Relaxed surfaces of HoPd2In7 (I4/mmm)

Miller indices refer to the conventional cell with roughly a = 4.7 Å, c = 21.6 Å. A slab's termination, or an adsorbate's site, needn't be the most stable one. Unless it was free, the lattice is the bulk crystal's, which may come from another functional.

A (116) slab with C added as an adsorbate (1 C, 3 Ho, 21 In and 6 Pd atoms), relaxed in RPBE with the first 17 atoms held:
31
Lattice="6.6445 0 0 0 14.8515 0 0 0 20.9123" pbc="T T F"
In 1.734 0.937 6.253
In 4.911 0.937 6.253
In 0 3.808 6.374
Ho 3.322 3.758 6.69
In 1.651 6.669 6.719
In 4.993 6.669 6.719
In 1.6 11.265 6.911
In 5.044 11.265 6.911
Pd 0 8.911 6.971
Pd 0 13.779 6.993
Ho 0 1.474 9.206
In 3.322 1.474 9.206
In 1.704 8.9 9.206
In 4.941 8.9 9.206
In 1.628 13.474 9.154
In 5.016 13.474 9.154
Pd 3.322 11.26 9.287
Pd 3.342 6.544 9.07
In 5.091 4.383 9.226
In 1.657 4.346 9.27
Pd 0.091 4.416 11.473
In 4.985 6.628 11.538
Pd 0.011 8.871 11.451
In 1.76 6.664 11.572
C 3.446 1.432 11.748
In 1.669 11.089 11.682
In 4.951 11.054 11.723
Ho 3.344 14.055 11.744
In 0.021 13.876 11.988
In 1.356 2.05 12.101
In 4.765 2.998 12.399

A (116) slab with C added as an adsorbate (1 C, 3 Ho, 21 In and 6 Pd atoms), relaxed in RPBE with the first 17 atoms held:
31
Lattice="6.6445 0 0 0 14.8515 0 0 0 20.9123" pbc="T T F"
In 1.734 0.937 6.253
In 4.911 0.937 6.253
In 0 3.808 6.374
Ho 3.322 3.758 6.69
In 1.651 6.669 6.719
In 4.993 6.669 6.719
In 1.6 11.265 6.911
In 5.044 11.265 6.911
Pd 0 8.911 6.971
Pd 0 13.779 6.993
Ho 0 1.474 9.206
In 3.322 1.474 9.206
In 1.704 8.9 9.206
In 4.941 8.9 9.206
In 1.628 13.474 9.154
In 5.016 13.474 9.154
Pd 3.322 11.26 9.287
Pd 3.322 6.518 9.058
In 1.634 4.315 9.274
In 5.011 4.315 9.274
Pd 0 8.811 11.408
Pd 0 4.167 11.459
In 1.641 6.54 11.503
In 5.004 6.54 11.503
In 1.593 10.996 11.762
In 5.051 10.996 11.762
Ho 3.322 14.045 11.835
In 0 14.215 11.956
In 1.766 2.183 12.143
In 4.878 2.183 12.143
C 3.322 11.948 12.602

A (116) slab with C added as an adsorbate (1 C, 3 Ho, 21 In and 6 Pd atoms), relaxed in RPBE with the first 17 atoms held:
31
Lattice="6.6445 0 0 0 14.8515 0 0 0 20.9123" pbc="T T F"
In 1.734 0.937 6.253
In 4.911 0.937 6.253
In 0 3.808 6.374
Ho 3.322 3.758 6.69
In 1.651 6.669 6.719
In 4.993 6.669 6.719
In 1.6 11.265 6.911
In 5.044 11.265 6.911
Pd 0 8.911 6.971
Pd 0 13.779 6.993
Ho 0 1.474 9.206
In 3.322 1.474 9.206
In 1.704 8.9 9.206
In 4.941 8.9 9.206
In 1.628 13.474 9.154
In 5.016 13.474 9.154
Pd 3.322 11.26 9.287
Pd 3.31 6.553 9.074
In 1.636 4.356 9.307
In 5.025 4.369 9.27
C 4.978 0.467 10.591
Pd 6.635 4.217 11.469
In 1.623 6.613 11.54
In 4.989 6.608 11.501
Pd 6.616 8.917 11.455
In 1.664 11.104 11.626
In 5.004 11.194 11.703
Ho 3.314 14.196 11.761
In 6.611 14.133 12.121
In 1.674 2.181 12.201
In 4.839 2.331 12.25

A (116) slab (3 Ho, 21 In and 6 Pd atoms), relaxed in RPBE with the first 17 atoms held:
30
Lattice="6.6445 0 0 0 14.8515 0 0 0 20.9123" pbc="T T F"
In 1.734 0.937 6.253
In 4.911 0.937 6.253
In 0 3.808 6.374
Ho 3.322 3.758 6.69
In 1.651 6.669 6.719
In 4.993 6.669 6.719
In 1.6 11.265 6.911
In 5.044 11.265 6.911
Pd 0 8.911 6.971
Pd 0 13.779 6.993
Ho 0 1.474 9.206
In 3.322 1.474 9.206
In 1.704 8.9 9.206
In 4.941 8.9 9.206
In 1.628 13.474 9.154
In 5.016 13.474 9.154
Pd 3.322 11.26 9.287
Pd 3.321 6.528 9.112
In 1.621 4.329 9.26
In 5.015 4.325 9.268
Pd 0.001 4.041 11.432
Pd 6.641 8.876 11.442
In 1.595 6.525 11.493
In 5.032 6.531 11.491
In 1.639 11.132 11.665
In 5.009 11.134 11.663
Ho 3.317 14.077 11.712
In 0.003 14.036 12.042
In 1.745 2.049 12.166
In 4.906 2.042 12.167

A (116) slab with H added as an adsorbate (1 H, 3 Ho, 21 In and 6 Pd atoms), relaxed in RPBE with the first 17 atoms held:
31
Lattice="6.6445 0 0 0 14.8515 0 0 0 20.9123" pbc="T T F"
In 1.734 0.937 6.253
In 4.911 0.937 6.253
In 0 3.808 6.374
Ho 3.322 3.758 6.69
In 1.651 6.669 6.719
In 4.993 6.669 6.719
In 1.6 11.265 6.911
In 5.044 11.265 6.911
Pd 0 8.911 6.971
Pd 0 13.779 6.993
Ho 0 1.474 9.206
In 3.322 1.474 9.206
In 1.704 8.9 9.206
In 4.941 8.9 9.206
In 1.628 13.474 9.154
In 5.016 13.474 9.154
Pd 3.322 11.26 9.287
Pd 3.306 6.503 9.108
In 1.58 4.323 9.302
In 5.015 4.306 9.274
In 5.048 6.592 11.446
Pd 0 8.934 11.448
Pd 6.585 4.108 11.545
In 1.62 6.588 11.521
In 1.671 11.157 11.677
In 5 11.185 11.69
Ho 3.355 14.141 11.71
In 1.776 2.084 12.076
In 0.04 14.05 12.098
In 4.916 1.991 12.188
H 5.727 3.797 12.97

A (116) slab with H added as an adsorbate (1 H, 3 Ho, 21 In and 6 Pd atoms), relaxed in RPBE with the first 17 atoms held:
31
Lattice="6.6445 0 0 0 14.8515 0 0 0 20.9123" pbc="T T F"
In 1.734 0.937 6.253
In 4.911 0.937 6.253
In 0 3.808 6.374
Ho 3.322 3.758 6.69
In 1.651 6.669 6.719
In 4.993 6.669 6.719
In 1.6 11.265 6.911
In 5.044 11.265 6.911
Pd 0 8.911 6.971
Pd 0 13.779 6.993
Ho 0 1.474 9.206
In 3.322 1.474 9.206
In 1.704 8.9 9.206
In 4.941 8.9 9.206
In 1.628 13.474 9.154
In 5.016 13.474 9.154
Pd 3.322 11.26 9.287
Pd 3.322 6.499 9.095
In 1.602 4.314 9.298
In 5.042 4.314 9.298
Pd 0 8.94 11.439
In 1.616 6.595 11.492
In 5.028 6.595 11.492
Pd 0 4.135 11.583
In 1.66 11.178 11.688
In 4.984 11.178 11.688
Ho 3.322 14.163 11.714
In 1.757 2.092 12.11
In 4.887 2.092 12.11
In 0 14.082 12.095
H 0 3.758 13.181

A (116) slab with H added as an adsorbate (1 H, 3 Ho, 21 In and 6 Pd atoms), relaxed in RPBE with the first 17 atoms held:
31
Lattice="6.6445 0 0 0 14.8515 0 0 0 20.9123" pbc="T T F"
In 1.734 0.937 6.253
In 4.911 0.937 6.253
In 0 3.808 6.374
Ho 3.322 3.758 6.69
In 1.651 6.669 6.719
In 4.993 6.669 6.719
In 1.6 11.265 6.911
In 5.044 11.265 6.911
Pd 0 8.911 6.971
Pd 0 13.779 6.993
Ho 0 1.474 9.206
In 3.322 1.474 9.206
In 1.704 8.9 9.206
In 4.941 8.9 9.206
In 1.628 13.474 9.154
In 5.016 13.474 9.154
Pd 3.322 11.26 9.287
Pd 3.308 6.531 9.111
In 5.046 4.359 9.211
In 1.647 4.31 9.294
Pd 6.612 4.055 11.426
Pd 6.643 8.882 11.447
In 1.605 6.539 11.52
In 5.039 6.552 11.461
In 1.729 11.045 11.701
In 5.018 11.144 11.676
Ho 3.366 14.121 11.746
In 0.078 13.887 12.022
In 1.609 1.987 12.144
In 4.67 2.334 12.203
H 5 0.256 12.762
